Relaxed surfaces of Gd3Si6N11 (P4bm)

Miller indices refer to the conventional cell with roughly a = 9.9 Å, c = 4.8 Å. A slab's termination, or an adsorbate's site, needn't be the most stable one. Unless it was free, the lattice is the bulk crystal's, which may come from another functional.

A (111) slab (18 Gd, 66 N and 36 Si atoms, net moment 42 μB), relaxed in r2SCAN with the first 44 atoms held:
120
Lattice="11.0775 0 0 2.1253 10.8717 0 0 0 27.3662" pbc="T T F"
Gd 2.39 1.968 11.481
Gd 8.992 7.404 11.481
N 11.026 2.727 11.685
N 9.268 4.862 11.685
Gd 11.809 5.163 12.076
N 4.358 5.368 12.346
N 12.706 8.682 12.346
Si 5.949 6.078 12.538
Si 2.63 10.108 12.538
Si 5.669 0.107 12.789
N 3.987 0.514 12.864
N 7.871 9.25 12.864
N 10.424 0.383 13.124
N 6.852 4.721 13.124
Si 10.425 2.091 13.173
Si 8.528 4.395 13.173
Gd 5.207 3.05 13.532
N 2.666 3.542 13.488
N 10.589 7.373 13.488
Gd 10.594 9.961 13.532
N 8.834 2.713 13.564
Si 3.314 5.128 13.736
Si 12.27 7.705 13.736
N 5.948 7.271 13.76
N 3.801 9.878 13.76
N 6.664 0.927 13.859
N 2.188 6.362 13.859
Si 7.106 8.479 14.205
Si 5.209 10.783 14.205
N 11.328 2.58 14.567
N 9.181 5.187 14.567
Si 7.791 1.854 14.683
Si 1.927 2.766 14.84
Si 9.685 6.796 14.84
Gd 3.993 7.849 14.987
N 4.425 4.989 15.057
N 12.347 8.821 15.057
N 6.104 9.587 15.123
N 2.58 1.203 15.203
N 8.277 7.737 15.203
Gd 0.265 0.218 15.476
Gd 6.866 5.654 15.476
N 8.901 0.977 15.681
N 7.142 3.112 15.681
N 1.217 5.564 8.11
N 6.664 6.85 8.341
N 3.523 10.663 8.342
Si 2.404 1.059 8.647
Si 8.102 7.591 8.648
N 1.496 2.436 8.778
N 9.278 6.435 8.778
N 8.141 0.202 9.019
N 6.236 2.514 9.017
Si 1.381 4.099 9.097
Si 10.888 6.004 9.097
Si 7.683 1.765 9.191
Gd 2.645 6.738 9.295
Gd 10.544 0.748 9.45
Gd 7.232 4.769 9.451
N 3.783 0.86 9.571
N 4.769 5.448 9.566
N 8.175 8.982 9.574
N 1.785 9.072 9.567
N 8.894 2.763 9.658
Si 5.575 6.956 9.656
Si 3.42 9.573 9.657
N 10.931 4.44 9.763
N 4.552 8.31 9.77
Si 5.181 1.736 10.118
Si 9.3 10.189 10.119
N 2.396 4.499 10.488
N 11.473 6.925 10.488
Si 9.893 3.585 10.727
Si 4.082 4.532 10.829
Si 11.832 8.574 10.829
Gd 6.174 9.645 10.938
N 6.049 0.42 11.025
N 6.622 6.764 11.072
N 3.431 10.636 11.072
N 4.627 2.94 11.195
N 10.375 9.416 11.199
Gd 9.694 3.466 16.139
N 2.203 3.648 16.329
N 10.607 6.909 16.308
Si 3.844 4.277 16.531
Si 11.559 8.347 16.528
Si 5.722 9.206 16.806
N 5.776 7.486 16.86
N 4.682 2.857 16.998
N 4.068 9.705 16.952
Si 6.371 2.638 17.14
N 10.361 9.485 17.127
Si 8.269 0.328 17.162
N 6.685 0.941 17.439
N 8.527 5.613 17.501
Gd 8.436 8.09 17.526
Gd 2.938 1.326 17.633
N 0.545 1.862 17.61
N 1.706 8.213 17.72
Si 1.223 3.491 17.831
N 11.065 4.598 17.818
N 4.051 5.447 17.753
Si 10.218 6.024 17.829
N 6.876 9.856 17.859
Si 5.068 6.759 18.308
Si 3.175 9.02 18.302
Si 5.452 0.365 18.443
N 6.892 3.523 18.487
N 9.191 0.686 18.555
Si 10.829 0.782 18.612
Si 7.334 5.094 18.571
Gd 2.16 6.117 18.812
N 2.384 3.603 19.038
N 10.361 7.228 19.012
N 3.886 7.704 19.106
N 6.303 6.132 19.307
Gd 11.36 9.202 19.297
N 2.56 10.302 19.277
N 4.589 1.353 19.395
Gd 4.625 3.6 19.428

A (110) slab (12 Gd, 44 N and 24 Si atoms, net moment 28 μB), relaxed in r2SCAN:
80
Lattice="4.8521 0 0 0 14.0831 0 0 0 29.4631" pbc="T T F"
Gd 0.162 13.876 8.017
N 3.54 12.366 8.314
N 2.992 9.195 8.446
Gd 4.834 10.099 8.592
N 0.798 2.021 8.873
N 0.747 4.918 8.925
N 3.243 3.55 8.969
Si 2.36 5.056 9.019
Si 2.432 2.075 9.066
N 3.264 0.7 9.381
Si 0.089 3.49 9.474
N 3.068 6.425 9.492
Si 2.549 8.112 9.638
Si 2.773 13.072 9.648
N 0.841 8.175 9.907
N 1.062 13.021 9.864
Gd 4.808 6.194 11.007
N 0.198 3.425 11.166
N 3.373 8.405 11.229
Si 0.304 12.208 11.217
N 3.5 12.772 11.195
Si 0.198 8.911 11.291
N 0.365 10.568 11.317
Gd 0.104 0.955 11.397
N 0.938 13.052 12.593
Si 2.578 7.936 12.704
N 0.857 8.093 12.664
Si 2.647 13.182 12.69
N 3.168 0.743 12.843
Si 0.18 3.548 12.844
N 3.168 6.319 12.887
N 3.369 3.527 13.373
N 0.863 2.124 13.605
N 0.878 4.879 13.691
Si 2.58 2.032 13.806
Si 2.589 5.022 13.819
Gd 4.823 10.543 13.807
N 3.153 8.846 14.047
N 3.197 12.275 14.023
Gd 4.77 7.02 14.666
Gd 4.77 14.062 14.797
N 3.153 1.804 15.416
N 3.197 5.233 15.441
Si 2.589 12.063 15.644
Gd 4.823 3.502 15.656
Si 2.58 9.073 15.658
N 0.878 11.92 15.773
N 0.863 9.165 15.859
N 3.369 10.569 16.09
N 3.168 7.784 16.621
Si 0.18 10.589 16.62
N 3.168 13.36 16.576
Si 2.578 0.894 16.76
N 0.857 1.051 16.799
Si 2.647 6.141 16.773
N 0.938 6.01 16.87
N 0.365 3.526 18.146
Gd 0.104 7.997 18.066
N 3.373 1.363 18.235
Si 0.198 1.87 18.172
Si 0.304 5.167 18.246
N 3.5 5.73 18.268
N 0.198 10.466 18.297
Gd 4.808 13.235 18.456
N 0.841 1.134 19.556
N 1.062 5.979 19.599
Si 2.549 1.071 19.825
Si 2.773 6.03 19.815
Si 0.089 10.532 19.989
N 3.068 13.466 19.971
N 3.264 7.742 20.082
Si 2.432 9.116 20.397
Si 2.36 12.097 20.445
N 3.243 10.592 20.494
N 0.747 11.96 20.538
N 0.798 9.062 20.59
Gd 4.834 3.057 20.871
N 2.992 2.153 21.017
N 3.54 5.324 21.15
Gd 0.162 6.835 21.446

A (111) slab (18 Gd, 66 N and 36 Si atoms, net moment 42 μB), relaxed in r2SCAN with the first 43 atoms held:
120
Lattice="11.0775 0 0 2.1253 10.8717 0 0 0 27.0968" pbc="T T F"
Gd 11.809 5.163 11.416
N 4.358 5.368 11.685
N 12.706 8.682 11.685
Si 5.949 6.078 11.878
Si 2.63 10.108 11.878
Si 5.669 0.107 12.128
N 3.987 0.514 12.204
N 7.871 9.25 12.204
N 10.424 0.383 12.464
Si 10.425 2.091 12.512
Si 8.528 4.395 12.512
N 6.852 4.721 12.464
N 2.666 3.542 12.828
N 10.589 7.373 12.828
N 8.834 2.713 12.903
Gd 5.207 3.05 12.872
Gd 10.594 9.961 12.872
Si 3.314 5.128 13.075
N 5.948 7.271 13.1
Si 12.27 7.705 13.075
N 3.801 9.878 13.1
N 6.664 0.927 13.199
N 2.188 6.362 13.199
Si 7.106 8.479 13.545
Si 5.209 10.783 13.545
N 11.328 2.58 13.907
N 9.181 5.187 13.907
Si 7.791 1.854 14.022
Si 1.927 2.766 14.18
Si 9.685 6.796 14.18
Gd 3.993 7.849 14.327
N 4.425 4.989 14.397
N 12.347 8.821 14.397
N 2.58 1.203 14.543
N 8.277 7.737 14.543
N 6.104 9.587 14.463
Gd 0.265 0.218 14.816
Gd 6.866 5.654 14.816
N 8.901 0.977 15.02
N 7.142 3.112 15.02
Gd 9.683 3.413 15.411
N 2.232 3.618 15.681
N 10.58 6.932 15.681
N 6.489 6.877 7.686
N 3.518 10.485 7.686
Si 2.372 0.858 8.086
N 1.419 2.247 8.099
N 9.079 6.398 8.099
Si 7.899 7.599 8.086
N 8.084 0.174 8.387
N 6.198 2.465 8.387
Si 7.658 1.745 8.55
Gd 10.49 0.609 8.708
Gd 7.086 4.742 8.708
Si 1.404 3.723 8.781
Si 10.524 6.1 8.781
N 8.896 2.765 8.926
N 10.984 4.484 8.872
N 4.866 5.244 8.93
N 12.682 9.205 8.93
N 3.758 0.813 8.982
Si 5.373 6.872 9.017
N 8.12 8.968 8.982
Si 3.299 9.391 9.017
N 4.462 8.235 9.302
Si 5.159 1.694 9.505
Si 9.253 10.174 9.505
N 2.388 4.321 9.937
N 11.3 6.95 9.937
Si 9.878 3.573 9.996
Si 4.095 4.485 10.193
Si 11.789 8.595 10.193
Gd 6.058 9.549 10.332
N 6.052 0.423 10.401
N 6.578 6.767 10.406
N 3.427 10.593 10.406
N 4.61 2.882 10.603
N 10.314 9.407 10.603
Gd 2.421 1.888 10.991
N 11.016 2.736 10.987
N 9.275 4.851 10.987
Gd 8.918 7.45 10.991
Si 3.812 4.332 15.872
Si 11.584 8.345 15.872
Si 5.658 9.22 16.152
N 5.774 7.495 16.26
N 3.987 9.664 16.26
N 4.735 2.985 16.437
N 10.44 9.51 16.437
Si 8.264 0.334 16.488
Si 6.389 2.61 16.488
N 6.691 0.949 16.842
N 0.633 1.778 16.909
N 8.467 5.716 16.909
Gd 3.105 1.3 16.967
N 3.857 5.538 17.049
N 1.699 8.158 17.049
Gd 8.473 8.234 16.967
N 11.006 4.502 17.095
Si 1.227 3.436 17.152
Si 10.209 5.981 17.152
N 6.649 10.036 17.208
Si 4.949 6.755 17.636
Si 3.103 8.997 17.636
Si 10.845 0.782 17.926
N 9.186 0.913 17.885
N 7.134 3.404 17.885
Si 7.324 5.058 17.926
Si 5.618 0.065 18.08
Gd 2.013 6.218 18.203
N 2.361 3.492 18.397
N 10.482 7.083 18.397
N 3.853 7.734 18.503
N 6.057 5.839 18.601
N 2.416 10.26 18.601
Gd 4.547 3.692 18.745
Gd 11.097 9.19 18.745
N 5.059 1.464 18.895
N 9.009 10.12 18.895
Gd 7.409 1.54 19.221

A (001) slab (18 Gd, 66 N and 36 Si atoms, net moment 42 μB), relaxed in r2SCAN with the first 52 atoms held:
120
Lattice="9.9583 0 0 0 9.9583 0 0 0 30.0011" pbc="T T F"
Gd 0 0 12.542
Gd 4.979 4.979 12.542
Gd 6.793 1.814 12.607
Gd 1.814 3.165 12.607
Gd 8.144 6.793 12.607
Gd 3.165 8.144 12.607
Si 3.799 1.18 12.854
Si 8.778 3.799 12.854
Si 1.18 6.159 12.854
Si 6.159 8.778 12.854
N 4.979 0 13.004
N 0 4.979 13.004
N 2.246 0.777 13.506
N 9.181 2.246 13.506
N 4.202 2.733 13.506
N 7.225 4.202 13.506
N 2.733 5.756 13.506
N 5.756 7.225 13.506
N 0.777 7.712 13.506
N 7.712 9.181 13.506
Si 2.078 0.791 15.224
Si 9.168 2.078 15.224
Si 4.188 2.901 15.224
Si 7.057 4.188 15.224
Si 2.901 5.77 15.224
Si 5.77 7.057 15.224
Si 0.791 7.88 15.224
Si 7.88 9.168 15.224
N 8.16 0.792 15.8
N 0.792 1.798 15.8
N 5.772 3.181 15.8
N 3.181 4.187 15.8
N 6.777 5.772 15.8
N 4.187 6.777 15.8
N 9.166 8.16 15.8
N 1.798 9.166 15.8
N 3.461 1.518 16.019
N 8.44 3.461 16.019
N 1.518 6.497 16.019
N 6.497 8.44 16.019
Gd 0 0 17.394
Gd 4.979 4.979 17.394
Gd 6.793 1.814 17.459
Gd 1.814 3.165 17.459
Gd 8.144 6.793 17.459
Gd 3.165 8.144 17.459
Si 3.799 1.18 17.706
Si 8.778 3.799 17.706
Si 1.18 6.159 17.706
Si 6.159 8.778 17.706
N 4.979 0 17.856
N 0 4.979 17.856
N 0.108 4.904 7.757
N 4.848 9.849 7.809
Si 3.921 1.321 7.864
Gd 5.073 4.959 7.897
Si 1.088 6.131 8.235
Si 6.14 8.89 8.242
Si 8.756 3.984 8.26
N 4.242 2.85 8.636
N 7.203 4.381 8.647
N 2.678 5.619 8.597
N 5.486 7.342 8.628
N 0.906 7.702 8.642
N 7.655 9.237 8.648
N 2.46 0.802 8.665
N 9.361 2.51 8.679
Gd 1.657 3.147 8.672
Gd 3.22 8.421 8.77
Si 2.127 0.794 10.341
Si 9.14 2.067 10.315
Si 5.777 7.071 10.341
Si 0.733 7.887 10.333
Si 7.905 9.188 10.292
Si 4.249 2.894 10.362
Si 7.033 4.214 10.375
Si 2.882 5.747 10.359
N 0.852 1.87 10.816
N 1.895 9.127 10.831
N 3.109 4.141 10.868
N 4.121 6.845 10.855
N 8.219 0.79 10.967
N 5.772 3.216 10.996
N 6.712 5.781 10.974
N 9.178 8.201 10.972
N 8.44 3.48 11.142
N 1.478 6.472 11.124
N 6.495 8.452 11.147
N 3.499 1.515 11.154
N 2.25 0.722 18.323
N 9.199 2.227 18.338
N 4.141 2.77 18.3
N 7.196 4.164 18.291
N 2.715 5.687 18.329
N 5.743 7.221 18.338
N 0.805 7.736 18.323
N 7.755 9.141 18.335
Si 2.18 0.757 20.071
Si 9.197 2.119 20.089
Si 4.211 2.873 20.053
Si 7.058 4.101 20.051
Si 2.821 5.686 20.081
Si 5.882 7.027 20.098
Si 0.892 7.828 20.063
Si 7.904 9.063 20.078
N 4.24 6.605 20.406
N 5.871 2.934 20.473
N 6.99 5.776 20.517
N 8.191 0.736 20.688
N 3.665 1.36 20.693
N 0.805 1.674 20.65
N 8.591 3.595 20.72
N 3.308 4.177 20.714
N 1.349 6.298 20.71
N 9.22 8.084 20.685
N 6.396 8.559 20.74
N 1.784 9.148 20.677
Gd 5.742 0.731 21.237
Gd 9.188 5.666 21.272
Gd 0.107 9.95 21.892

A (101) slab (18 Gd, 66 N and 36 Si atoms, net moment 42 μB), relaxed in r2SCAN with the first 50 atoms held:
120
Lattice="9.9583 0 0 0 11.0775 0 0 0 29.1461" pbc="T T F"
Gd 8.144 1.394 11.996
Si 9.168 7.254 12.052
N 5.772 8.497 12.087
N 8.44 8.845 12.161
N 0.777 2.614 12.402
Si 1.18 0.933 12.496
N 5.756 2.177 12.615
Si 2.078 6.096 12.616
N 0.792 7.255 12.692
Gd 4.979 10.812 12.732
N 3.461 7.098 13.012
N 8.16 6.35 13.133
N 0 11.015 13.148
N 2.733 0.856 13.259
Si 7.88 4.675 13.308
Si 8.778 9.888 13.53
Gd 1.814 9.21 13.585
N 1.798 4.926 13.827
Si 0.791 3.518 13.872
N 7.225 10.536 13.94
Si 5.77 2.778 14.233
Gd 6.793 7.995 14.177
N 9.166 4.021 14.268
N 6.497 4.369 14.341
N 4.202 9.215 14.583
Si 3.799 7.534 14.677
Si 2.901 1.62 14.797
N 9.181 8.778 14.796
N 4.187 2.779 14.873
Gd 0 6.336 14.913
N 1.518 2.622 15.193
N 6.777 1.874 15.314
N 4.979 6.539 15.329
N 2.246 7.457 15.44
Si 7.057 0.199 15.489
Si 6.159 5.412 15.711
Gd 3.165 4.734 15.766
N 3.181 0.45 16.008
N 7.712 6.06 16.12
Si 4.188 10.119 16.053
Gd 8.144 3.519 16.358
Si 9.168 9.379 16.414
N 5.772 10.623 16.449
N 8.44 10.971 16.522
N 0.777 4.739 16.764
Si 1.18 3.058 16.858
N 5.756 4.302 16.977
Si 2.078 8.222 16.978
Gd 4.979 1.86 17.094
N 0.792 9.38 17.054
N 7.943 3.622 7.837
Si 8.809 5.026 7.894
N 7.929 6.417 7.96
N 0.436 0.404 8.148
N 0.496 5.096 8.242
N 9.867 8.521 8.431
Si 1.943 4.277 8.494
Si 0.794 9.923 8.455
N 3.264 5.293 8.57
Gd 5.742 6.954 8.567
N 2.325 9.515 9.047
Si 7.941 2.579 9.069
Si 8.611 7.579 9.083
N 1.811 2.844 9.321
Si 0.782 1.425 9.417
Gd 1.639 7.25 9.459
N 7.129 8.302 9.599
N 6.511 2.224 9.929
N 9.219 2.078 9.984
Si 5.786 0.706 10.115
N 4.171 0.558 10.266
Si 3.735 5.399 10.263
N 4.198 7.057 10.265
N 9.347 6.705 10.423
Si 2.829 10.479 10.356
N 1.561 0.584 10.8
Gd 9.948 4.297 10.789
N 4.794 4.245 10.872
N 6.841 10.788 10.895
N 2.194 5.298 11.087
Si 7.043 9.068 11.115
Si 6.119 3.371 11.349
Gd 3.129 2.59 11.363
Si 4.202 7.999 11.7
N 3.207 9.428 11.654
N 7.708 3.882 11.763
N 8.126 8.486 17.431
N 3.474 9.233 17.381
N 9.881 2.129 17.461
N 2.701 2.96 17.696
Si 7.888 6.829 17.659
Si 8.842 0.891 17.913
Gd 1.742 0.183 18.073
N 1.859 6.978 18.091
N 7.248 1.535 18.332
Si 0.833 5.621 18.265
Si 5.764 4.945 18.577
N 9.209 6.188 18.565
Gd 6.891 10.008 18.616
N 6.518 6.481 18.687
N 4.08 0.242 19.095
Si 3.758 9.578 19.131
N 9.365 10.876 19.071
Si 2.794 3.772 19.257
N 4.205 4.838 19.256
Gd 9.924 8.737 19.368
N 1.523 4.859 19.649
Si 6.819 2.327 19.709
N 6.824 3.995 19.716
N 5.082 8.699 19.677
N 2.263 9.197 19.823
Gd 3.103 6.902 19.946
Si 6.181 7.538 20.202
Si 4.276 1.401 20.265
N 7.81 8.056 20.406
N 3.252 2.668 20.523
Gd 8.203 5.82 20.501
N 5.817 1.723 20.888
Gd 5.048 4.203 21.335
N 5.661 6.284 21.259
